Relaxed structures: NiAl with Ag on 4 of 10 Ni sites

The cell and atoms relaxed within their starting symmetry. The learned potential PET-MAD chose the sites of any additives.

The crystal (Ag4Al10Ni6), relaxed in r2SCAN:
{"group": "P-1", "cell": {"a": 6.508, "b": 6.511, "c": 6.977, "alpha": 68.08, "beta": 79.21, "gamma": 89.95}, "sites": [["Ag", "2i", 0.199, 0.893, 0.0026], ["Ag", "2i", 0.394, 0.3012, 0.9997], ["Al", "2i", 0.0394, 0.0996, 0.2782], ["Al", "2i", 0.1533, 0.3239, 0.7211], ["Al", "2i", 0.2351, 0.4842, 0.2795], ["Al", "2i", 0.3461, 0.709, 0.721], ["Al", "2i", 0.4445, 0.8873, 0.2871], ["Ni", "1c", 0, 0.5, 0], ["Ni", "1h", 0.5, 0.5, 0.5], ["Ni", "2i", 0.1001, 0.7086, 0.4884], ["Ni", "2i", 0.299, 0.1052, 0.5002]]}
